Relaxed structures from a DFT study of AlMe2(OiPr) adsorbed on Si(100)-(2×1), with one Cl on each dimer atom

They can include metastable forms and reference structures, such as a clean host or a free molecule. Learned potentials proposed many of the starting structures, and made any amorphous part.

A slab (AlC5Cl8H29OSi56), relaxed in r2SCAN+rVV10 with the first 32 atoms held:
100
Lattice="10.8715 0 0 0 10.8715 0 0 0 35" pbc="T T F"
H 0.805 0.805 5.004
H 6.24 0.804 5
H 1.913 1.913 5.004
H 7.35 1.914 5
H 3.523 3.523 5.004
H 8.958 3.522 5
H 4.63 4.63 5.004
H 10.068 4.632 5
H 0.804 6.24 5
H 6.241 6.241 5.004
H 7.348 7.348 5.004
H 1.914 7.35 5
H 3.522 8.958 5
H 8.959 8.959 5.004
H 4.632 10.068 5
H 10.066 10.066 5.004
Si 0 0 5.927
Si 5.436 0 5.927
Si 2.718 2.718 5.927
Si 8.154 2.718 5.927
Si 0 5.436 5.927
Si 5.436 5.436 5.927
Si 2.718 8.154 5.927
Si 8.154 8.154 5.927
Si 4.077 1.359 7.286
Si 9.513 1.359 7.286
Si 1.359 4.077 7.286
Si 6.795 4.077 7.286
Si 4.077 6.795 7.286
Si 9.513 6.795 7.286
Si 1.359 9.513 7.286
Si 6.795 9.513 7.286
Si 8.132 0.022 8.642
Si 5.458 2.696 8.643
Si 10.85 2.74 8.642
Si 8.175 5.414 8.643
Si 2.696 5.458 8.642
Si 0.021 8.133 8.644
Si 5.414 8.176 8.642
Si 2.74 10.85 8.643
Si 1.358 1.359 9.922
Si 4.076 4.077 9.921
Si 6.795 6.796 9.923
Si 9.512 9.514 9.924
Si 6.796 1.359 10.078
Si 9.513 4.077 10.078
Si 1.359 6.794 10.077
Si 4.077 9.512 10.077
Si 10.87 0.003 11.246
Si 2.718 2.717 11.243
Si 5.434 5.437 11.243
Si 8.153 8.155 11.245
Si 8.156 2.717 11.475
Si 0 5.436 11.475
Si 2.717 8.153 11.473
Si 5.438 10.87 11.473
Si 9.58 1.295 12.733
Si 4.011 1.423 12.721
Si 1.423 4.007 12.725
Si 6.731 4.144 12.72
Si 4.143 6.731 12.726
Si 9.448 6.862 12.724
Si 6.86 9.447 12.728
Si 1.292 9.577 12.721
Si 2.219 0.495 13.936
Si 0.511 2.21 13.946
Si 4.936 3.22 13.931
Si 3.224 4.928 13.93
Si 7.65 5.94 13.934
Si 5.94 7.65 13.942
Si 10.37 8.658 13.94
Si 8.658 10.368 13.942
Cl 0.038 2.709 15.89
Cl 5.429 2.728 15.868
Cl 2.698 5.426 15.872
Cl 8.152 5.439 15.865
Cl 5.443 8.128 15.88
Cl 0 8.159 15.87
Cl 2.727 10.853 15.861
Cl 8.161 10.864 15.877
H 0.004 5.498 17.411
H 5.653 5.315 17.729
H 2.74 2.151 17.887
C 10.631 5.574 18.471
H 4.316 1.971 18.649
H 9.614 5.205 18.62
C 3.353 2.48 18.731
C 5.128 5.472 18.675
Al 3.495 4.425 18.775
H 4.928 6.542 18.768
H 10.664 6.628 18.758
H 0.703 3.725 18.992
O 2.055 5.289 19.077
C 0.752 4.782 19.304
H 5.83 5.197 19.468
H 2.859 2.106 19.633
C 0.432 4.86 20.788
H 10.3 4.482 20.994
H 0.491 5.897 21.124
H 1.147 4.271 21.367

A slab (AlC5Cl8H29OSi56), relaxed in r2SCAN+rVV10 with the first 32 atoms held:
100
Lattice="10.8715 0 0 0 10.8715 0 0 0 35" pbc="T T F"
H 0.805 0.805 5.004
H 6.24 0.804 5
H 1.913 1.913 5.004
H 7.35 1.914 5
H 3.523 3.523 5.004
H 8.958 3.522 5
H 4.63 4.63 5.004
H 10.068 4.632 5
H 0.804 6.24 5
H 6.241 6.241 5.004
H 7.348 7.348 5.004
H 1.914 7.35 5
H 3.522 8.958 5
H 8.959 8.959 5.004
H 4.632 10.068 5
H 10.066 10.066 5.004
Si 0 0 5.927
Si 5.436 0 5.927
Si 2.718 2.718 5.927
Si 8.154 2.718 5.927
Si 0 5.436 5.927
Si 5.436 5.436 5.927
Si 2.718 8.154 5.927
Si 8.154 8.154 5.927
Si 4.077 1.359 7.286
Si 9.513 1.359 7.286
Si 1.359 4.077 7.286
Si 6.795 4.077 7.286
Si 4.077 6.795 7.286
Si 9.513 6.795 7.286
Si 1.359 9.513 7.286
Si 6.795 9.513 7.286
Si 8.133 0.022 8.643
Si 5.458 2.696 8.641
Si 10.85 2.74 8.644
Si 8.176 5.414 8.642
Si 2.696 5.458 8.642
Si 0.021 8.133 8.642
Si 5.414 8.176 8.643
Si 2.74 10.85 8.642
Si 1.358 1.357 9.923
Si 4.077 4.077 9.918
Si 6.797 6.796 9.921
Si 9.513 9.513 9.924
Si 6.795 1.359 10.077
Si 9.511 4.077 10.077
Si 1.358 6.797 10.076
Si 4.077 9.515 10.078
Si 2.72 2.718 11.24
Si 5.438 5.434 11.238
Si 8.155 8.154 11.246
Si 0 10.87 11.248
Si 5.436 0.002 11.475
Si 8.151 2.717 11.475
Si 10.868 5.439 11.471
Si 2.715 8.157 11.472
Si 9.575 1.292 12.726
Si 4.011 1.428 12.726
Si 1.421 4.012 12.713
Si 6.725 4.142 12.724
Si 4.144 6.731 12.712
Si 9.448 6.862 12.729
Si 6.861 9.449 12.726
Si 1.292 9.577 12.732
Si 2.214 0.508 13.938
Si 0.504 2.217 13.928
Si 4.927 3.227 13.942
Si 3.216 4.937 13.919
Si 7.647 5.939 13.935
Si 5.938 7.649 13.932
Si 8.657 10.367 13.944
Si 10.369 8.654 13.952
Cl 2.7 5.504 15.84
Cl 2.705 0.032 15.879
Cl 8.155 0.001 15.875
Cl 0.015 2.729 15.863
Cl 5.407 2.743 15.883
Cl 8.126 5.439 15.873
Cl 5.433 8.137 15.866
Cl 10.865 8.149 15.884
H 2.697 8.323 17.406
H 2.726 2.551 17.944
H 9.995 4.899 18.017
H 3.967 6.442 18.387
C 3.027 8.366 18.445
H 3.959 8.935 18.491
H 3.903 3.658 18.651
C 2.894 3.254 18.766
H 10.181 3.313 18.771
C 10.479 4.362 18.837
Al 1.53 4.644 18.797
O 1.972 6.284 18.899
C 3.209 6.962 18.996
H 2.265 8.893 19.024
H 2.881 2.661 19.686
H 10.057 4.769 19.761
C 3.68 6.976 20.441
H 4.632 7.503 20.539
H 3.816 5.957 20.811
H 2.938 7.476 21.068

A slab (AlC5Cl8H29OSi56), relaxed in r2SCAN+rVV10 with the first 32 atoms held:
100
Lattice="10.8715 0 0 0 10.8715 0 0 0 35" pbc="T T F"
H 0.805 0.805 5.004
H 6.24 0.804 5
H 1.913 1.913 5.004
H 7.35 1.914 5
H 3.523 3.523 5.004
H 8.958 3.522 5
H 4.63 4.63 5.004
H 10.068 4.632 5
H 0.804 6.24 5
H 6.241 6.241 5.004
H 7.348 7.348 5.004
H 1.914 7.35 5
H 3.522 8.958 5
H 8.959 8.959 5.004
H 4.632 10.068 5
H 10.066 10.066 5.004
Si 0 0 5.927
Si 5.436 0 5.927
Si 2.718 2.718 5.927
Si 8.154 2.718 5.927
Si 0 5.436 5.927
Si 5.436 5.436 5.927
Si 2.718 8.154 5.927
Si 8.154 8.154 5.927
Si 4.077 1.359 7.286
Si 9.513 1.359 7.286
Si 1.359 4.077 7.286
Si 6.795 4.077 7.286
Si 4.077 6.795 7.286
Si 9.513 6.795 7.286
Si 1.359 9.513 7.286
Si 6.795 9.513 7.286
Si 8.132 0.023 8.641
Si 5.457 2.696 8.644
Si 10.852 2.739 8.642
Si 8.176 5.413 8.642
Si 2.697 5.457 8.642
Si 0.023 8.132 8.643
Si 5.413 8.177 8.641
Si 2.74 10.85 8.643
Si 1.361 1.36 9.924
Si 4.074 4.076 9.923
Si 6.793 6.794 9.918
Si 9.514 9.517 9.919
Si 6.794 1.357 10.077
Si 9.514 4.075 10.075
Si 1.362 6.795 10.077
Si 4.077 9.513 10.077
Si 0.001 0.003 11.244
Si 5.433 5.438 11.242
Si 8.152 8.157 11.234
Si 2.718 2.718 11.25
Si 5.434 0 11.476
Si 8.157 2.714 11.47
Si 0.006 5.431 11.469
Si 2.721 8.154 11.475
Si 9.58 1.294 12.728
Si 4.011 1.424 12.732
Si 1.423 4.009 12.733
Si 6.728 4.137 12.713
Si 4.143 6.729 12.73
Si 9.452 6.863 12.704
Si 6.859 9.443 12.722
Si 1.297 9.582 12.723
Si 2.211 0.507 13.946
Si 4.938 3.224 13.939
Si 3.222 4.931 13.942
Si 7.657 5.938 13.905
Si 5.945 7.644 13.94
Si 10.37 8.655 13.925
Si 8.659 10.361 13.929
Si 0.496 2.218 13.955
Cl 8.228 5.438 15.827
Cl 2.719 0.005 15.877
Cl 5.464 2.744 15.873
Cl 10.846 2.72 15.88
Cl 2.729 5.413 15.883
Cl 5.473 8.108 15.888
Cl 10.864 8.156 15.86
Cl 8.157 10.828 15.868
H 10.803 5.5 17.337
H 7.961 1.664 18.033
C 10.591 5.355 18.407
O 9.595 4.364 18.516
H 5.699 5.285 18.484
H 9.264 7.068 18.456
H 1.293 3.899 18.641
Al 7.936 4.105 18.748
H 6.956 6.509 18.67
H 6.401 2.023 18.787
C 7.475 2.219 18.839
H 0.056 7.429 18.932
C 6.628 5.527 19.012
H 1.803 5.567 18.963
C 10.133 6.682 18.992
C 0.986 4.85 19.079
H 7.841 1.781 19.774
H 9.863 6.554 20.044
H 0.809 4.696 20.146
H 6.363 5.622 20.071

A slab (AlC5Cl8H29OSi56), relaxed in r2SCAN+rVV10 with the first 32 atoms held:
100
Lattice="10.8715 0 0 0 10.8715 0 0 0 35" pbc="T T F"
H 0.805 0.805 5.004
H 6.24 0.804 5
H 1.913 1.913 5.004
H 7.35 1.914 5
H 3.523 3.523 5.004
H 8.958 3.522 5
H 4.63 4.63 5.004
H 10.068 4.632 5
H 0.804 6.24 5
H 6.241 6.241 5.004
H 7.348 7.348 5.004
H 1.914 7.35 5
H 3.522 8.958 5
H 8.959 8.959 5.004
H 4.632 10.068 5
H 10.066 10.066 5.004
Si 0 0 5.927
Si 5.436 0 5.927
Si 2.718 2.718 5.927
Si 8.154 2.718 5.927
Si 0 5.436 5.927
Si 5.436 5.436 5.927
Si 2.718 8.154 5.927
Si 8.154 8.154 5.927
Si 4.077 1.359 7.286
Si 9.513 1.359 7.286
Si 1.359 4.077 7.286
Si 6.795 4.077 7.286
Si 4.077 6.795 7.286
Si 9.513 6.795 7.286
Si 1.359 9.513 7.286
Si 6.795 9.513 7.286
Si 8.132 0.022 8.642
Si 5.458 2.696 8.642
Si 10.85 2.74 8.642
Si 8.176 5.415 8.643
Si 2.696 5.458 8.642
Si 0.022 8.133 8.642
Si 5.414 8.175 8.643
Si 2.739 10.85 8.643
Si 1.357 1.358 9.923
Si 4.076 4.076 9.919
Si 6.795 6.795 9.924
Si 9.513 9.513 9.922
Si 6.795 1.359 10.076
Si 9.514 4.077 10.078
Si 1.359 6.795 10.076
Si 4.077 9.512 10.077
Si 10.87 -0.001 11.246
Si 2.716 2.719 11.241
Si 5.434 5.434 11.242
Si 8.154 8.156 11.245
Si 5.437 0 11.472
Si 8.156 2.716 11.473
Si 0.002 5.437 11.474
Si 2.716 8.153 11.474
Si 9.579 1.294 12.729
Si 4.01 1.424 12.718
Si 1.427 4.012 12.725
Si 6.732 4.142 12.721
Si 4.141 6.727 12.722
Si 9.45 6.864 12.724
Si 6.861 9.45 12.726
Si 1.293 9.578 12.726
Si 2.216 0.504 13.938
Si 0.508 2.216 13.937
Si 4.933 3.221 13.927
Si 3.224 4.932 13.941
Si 7.648 5.942 13.927
Si 5.937 7.65 13.932
Si 10.368 8.659 13.943
Si 8.656 10.371 13.945
Cl 2.709 0.007 15.871
Cl 0.021 2.719 15.872
Cl 5.395 2.659 15.866
Cl 2.744 5.423 15.88
Cl 8.137 5.431 15.862
Cl 5.443 8.141 15.867
Cl 10.862 8.155 15.876
Cl 8.155 10.87 15.881
H 5.344 0.003 17.416
H 8.679 2.82 17.711
H 5.555 5.682 17.797
C 5.328 10.627 18.478
C 8.409 3.383 18.61
H 8.914 4.35 18.551
H 5.702 9.607 18.601
C 5.391 5.118 18.72
Al 6.47 3.505 18.773
H 4.325 4.889 18.786
H 4.292 10.665 18.824
H 7.206 0.695 18.893
O 5.648 2.044 19.085
C 6.17 0.74 19.269
H 8.843 2.837 19.454
H 5.636 5.795 19.544
C 6.182 0.407 20.752
H 6.574 10.275 20.926
H 5.166 0.46 21.149
H 6.801 1.119 21.302

A slab (AlC5Cl8H29OSi56), relaxed in r2SCAN+rVV10 with the first 32 atoms held:
100
Lattice="10.8715 0 0 0 10.8715 0 0 0 35" pbc="T T F"
H 0.805 0.805 5.004
H 6.24 0.804 5
H 1.913 1.913 5.004
H 7.35 1.914 5
H 3.523 3.523 5.004
H 8.958 3.522 5
H 4.63 4.63 5.004
H 10.068 4.632 5
H 0.804 6.24 5
H 6.241 6.241 5.004
H 7.348 7.348 5.004
H 1.914 7.35 5
H 3.522 8.958 5
H 8.959 8.959 5.004
H 4.632 10.068 5
H 10.066 10.066 5.004
Si 0 0 5.927
Si 5.436 0 5.927
Si 2.718 2.718 5.927
Si 8.154 2.718 5.927
Si 0 5.436 5.927
Si 5.436 5.436 5.927
Si 2.718 8.154 5.927
Si 8.154 8.154 5.927
Si 4.077 1.359 7.286
Si 9.513 1.359 7.286
Si 1.359 4.077 7.286
Si 6.795 4.077 7.286
Si 4.077 6.795 7.286
Si 9.513 6.795 7.286
Si 1.359 9.513 7.286
Si 6.795 9.513 7.286
Si 8.132 0.022 8.643
Si 5.459 2.696 8.643
Si 10.85 2.74 8.643
Si 8.176 5.414 8.642
Si 2.697 5.458 8.642
Si 0.022 8.132 8.644
Si 5.414 8.176 8.643
Si 2.74 10.85 8.642
Si 1.361 1.359 9.922
Si 4.077 4.077 9.921
Si 6.794 6.795 9.922
Si 9.514 9.514 9.922
Si 6.796 1.359 10.078
Si 9.513 4.078 10.077
Si 1.36 6.794 10.078
Si 4.076 9.513 10.076
Si 0 0.003 11.244
Si 2.718 2.72 11.243
Si 5.434 5.436 11.244
Si 8.153 8.155 11.242
Si 5.434 0.001 11.473
Si 8.158 2.715 11.474
Si 0.004 5.431 11.475
Si 2.717 8.156 11.475
Si 9.595 1.304 12.729
Si 4.007 1.424 12.724
Si 1.416 3.994 12.728
Si 6.729 4.139 12.721
Si 4.141 6.732 12.726
Si 9.45 6.861 12.72
Si 6.858 9.447 12.723
Si 1.293 9.581 12.725
Si 2.196 0.521 13.931
Si 4.928 3.224 13.932
Si 3.214 4.93 13.926
Si 7.65 5.939 13.926
Si 5.94 7.65 13.939
Si 10.367 8.659 13.936
Si 8.661 10.374 13.918
Si 0.491 2.227 13.992
C 0.101 2.656 15.782
H 10.242 3.467 15.831
Cl 2.698 0.03 15.879
Cl 8.173 0.024 15.858
Cl 5.41 2.737 15.881
Cl 2.702 5.405 15.87
Cl 8.155 5.438 15.866
Cl 5.451 8.141 15.879
Cl 10.851 8.161 15.873
H 10.577 1.779 16.3
H 1.036 2.977 16.252
H 8.006 2.678 17.445
H 2.561 2.88 18.428
Cl 0.056 5.439 18.401
C 8.127 2.634 18.538
H 7.875 0.492 18.662
Al 0.084 3.351 18.727
H 1.694 1.392 18.846
H 6.362 1.41 18.777
O 9.513 2.505 18.816
H 8.076 4.788 18.777
H 6.497 4.002 18.901
C 1.765 2.462 19.05
C 7.417 1.397 19.06
C 7.557 3.904 19.146
H 7.484 1.362 20.149
H 2.082 2.579 20.09
H 7.657 3.872 20.234

A slab (AlC5Cl8H29OSi56), relaxed in r2SCAN+rVV10 with the first 32 atoms held:
100
Lattice="10.8715 0 0 0 10.8715 0 0 0 35" pbc="T T F"
H 0.805 0.805 5.004
H 6.24 0.804 5
H 1.913 1.913 5.004
H 7.35 1.914 5
H 3.523 3.523 5.004
H 8.958 3.522 5
H 4.63 4.63 5.004
H 10.068 4.632 5
H 0.804 6.24 5
H 6.241 6.241 5.004
H 7.348 7.348 5.004
H 1.914 7.35 5
H 3.522 8.958 5
H 8.959 8.959 5.004
H 4.632 10.068 5
H 10.066 10.066 5.004
Si 0 0 5.927
Si 5.436 0 5.927
Si 2.718 2.718 5.927
Si 8.154 2.718 5.927
Si 0 5.436 5.927
Si 5.436 5.436 5.927
Si 2.718 8.154 5.927
Si 8.154 8.154 5.927
Si 4.077 1.359 7.286
Si 9.513 1.359 7.286
Si 1.359 4.077 7.286
Si 6.795 4.077 7.286
Si 4.077 6.795 7.286
Si 9.513 6.795 7.286
Si 1.359 9.513 7.286
Si 6.795 9.513 7.286
Si 8.134 0.021 8.642
Si 5.459 2.695 8.64
Si 10.851 2.741 8.646
Si 8.176 5.414 8.642
Si 2.696 5.458 8.643
Si 0.022 8.132 8.642
Si 5.413 8.176 8.646
Si 2.74 10.85 8.643
Si 1.36 1.357 9.925
Si 4.079 4.074 9.919
Si 6.797 6.794 9.924
Si 9.515 9.512 9.921
Si 6.796 1.359 10.074
Si 9.514 4.083 10.081
Si 1.359 6.795 10.078
Si 4.072 9.513 10.081
Si 2.723 2.716 11.244
Si 5.438 5.429 11.242
Si 8.16 8.15 11.244
Si 0.007 10.863 11.246
Si 5.438 0.002 11.471
Si 8.155 2.718 11.471
Si 10.868 5.447 11.482
Si 2.706 8.159 11.48
Si 9.583 1.294 12.714
Si 4.017 1.424 12.729
Si 1.427 4.013 12.719
Si 6.732 4.139 12.729
Si 4.139 6.727 12.712
Si 9.463 6.891 12.743
Si 6.865 9.449 12.715
Si 1.269 9.565 12.748
Si 2.22 0.493 13.932
Si 0.514 2.208 13.922
Si 4.938 3.22 13.948
Si 3.226 4.93 13.931
Si 7.658 5.947 13.919
Si 5.939 7.646 13.916
Si 8.671 10.363 13.919
Si 10.376 8.652 14.035
Cl 8.052 0.05 15.833
C 10.778 8.248 15.818
Cl 2.712 0.007 15.878
Cl 0.009 2.698 15.86
Cl 5.427 2.733 15.891
Cl 2.721 5.427 15.873
Cl 8.148 5.481 15.874
H 0.668 7.469 15.876
Cl 5.428 8.116 15.856
H 9.882 7.899 16.333
H 0.272 9.139 16.33
H 5.501 10.44 17.58
H 8.481 3.306 17.726
H 7.569 8.883 17.919
C 8.985 2.978 18.639
H 10.002 3.37 18.622
C 5.306 10.337 18.649
Cl 10.64 10.731 18.715
Al 8.9 1.058 18.792
H 4.629 9.493 18.8
H 4.811 0.374 18.995
C 7.329 8.856 18.984
O 7.423 0.399 19.196
H 6.699 7.983 19.167
C 6.613 10.13 19.398
H 8.45 3.435 19.476
H 8.258 8.735 19.543
H 6.396 10.076 20.473
